Relaxed structures: R-3m B6P(10-11) on R3m GeTe(11-20)

2 cells of B6P(10-11) on 2 of GeTe(11-20), with [1-210] along [2-201]; the film is strained by +2.9% and −1.8% in the plane and −0.1% along its normal. The learned potential PET-MAD placed the film on the substrate, for up to three pairs of terminations. DFT then relaxed up to 6 Å on each side of the interface, with the rest of the substrate held and the rest of the film rigid, and the same atoms of each slab alone.

The strained slab of R-3m B6P(10-11) alone (96 B and 16 P atoms), relaxed in r2SCAN+rVV10:
112
Lattice="0.281 6.0019 0 -8.639 0 0 0 0 32" pbc="T T F"
P -3.262 0.064 6.797
P -5.44 3.077 6.801
B -6.978 0.105 7.519
B -1.731 3.037 7.5
B -5.187 0.078 7.593
B -3.514 3.064 7.621
B -6.198 1.573 7.879
B -2.528 1.568 7.894
B -2.419 4.533 7.887
B -6.028 4.607 7.881
B -7.957 1.043 8.627
B -0.749 2.055 8.555
B -0.67 4.049 8.553
B -7.753 5.134 8.616
B -5.001 1.041 9.066
B -3.694 2.152 9.127
B -3.604 3.98 9.123
B -4.81 5.114 9.062
B -6.565 1.503 9.678
B -2.132 1.629 9.671
B -2.037 4.472 9.671
B -6.38 4.671 9.678
B -1.104 3.045 10.055
B -7.498 0.099 10.295
B -5.759 0.083 10.297
B -2.852 3.061 10.425
P -2.343 0.055 10.732
P -6.564 3.085 10.738
P 0.046 3.08 11.604
P -4.442 0.082 11.668
B -7.999 0.068 12.001
B -3.539 3.068 12.001
B -1.148 0.088 12.211
B -5.327 3.089 12.211
B -0.155 1.482 12.678
B -4.423 1.682 12.678
B -4.334 4.483 12.678
B 0.037 4.683 12.678
B -7.3 1.008 13.491
B -2.925 2.128 13.493
B -2.84 4.009 13.491
B -7.104 5.129 13.493
B -1.645 1.026 13.611
B -5.904 2.144 13.609
B -5.824 4.027 13.611
B -1.444 5.145 13.609
B -0.143 1.472 14.423
B -4.411 1.674 14.426
B -4.322 4.473 14.423
B 0.049 4.675 14.426
B -7.881 0.067 14.894
B -3.421 3.068 14.894
B -1.034 0.086 15.098
B -5.213 3.087 15.098
P -4.595 0.073 15.465
P -0.135 3.074 15.465
P -6.665 0.078 16.369
P -2.205 3.079 16.369
B -1.595 0.068 16.736
B -5.774 3.068 16.736
B -3.383 0.088 16.946
B -7.562 3.089 16.946
B -2.39 1.482 17.412
B -6.658 1.682 17.413
B -6.569 4.483 17.412
B -2.198 4.683 17.413
B -0.896 1.008 18.226
B -5.16 2.128 18.228
B -5.075 4.009 18.226
B -0.7 5.129 18.228
B -3.88 1.026 18.346
B -8.139 2.144 18.344
B -8.059 4.027 18.346
B -3.679 5.145 18.344
B -2.378 1.472 19.158
B -6.646 1.674 19.161
B -6.557 4.473 19.158
B -2.186 4.675 19.161
B -1.477 0.067 19.629
B -5.656 3.068 19.629
B -3.269 0.086 19.833
B -7.448 3.087 19.833
P -6.83 0.073 20.2
P -2.37 3.074 20.2
P -0.256 0.08 21.09
P -4.435 3.081 21.09
B -3.833 0.068 21.494
B -8.012 3.069 21.494
B -5.612 0.086 21.674
B -1.152 3.087 21.674
B -4.622 1.493 22.138
B -0.267 1.671 22.14
B -0.162 4.494 22.138
B -4.446 4.671 22.14
B -3.133 1.023 22.987
B -6.125 1.065 23.036
B -7.405 2.134 22.963
B -7.312 4.024 22.987
B -1.665 4.066 23.036
B -2.945 5.135 22.963
B -1.755 2.099 23.053
B -5.934 5.1 23.053
B -4.622 1.566 23.914
B -0.24 1.594 23.918
B -4.419 4.595 23.918
B -0.162 4.567 23.914
B -5.488 0.092 24.317
B -3.84 0.067 24.279
B -8.019 3.068 24.279
B -1.028 3.093 24.317
P -0.362 0.077 25.109
P -4.541 3.078 25.109
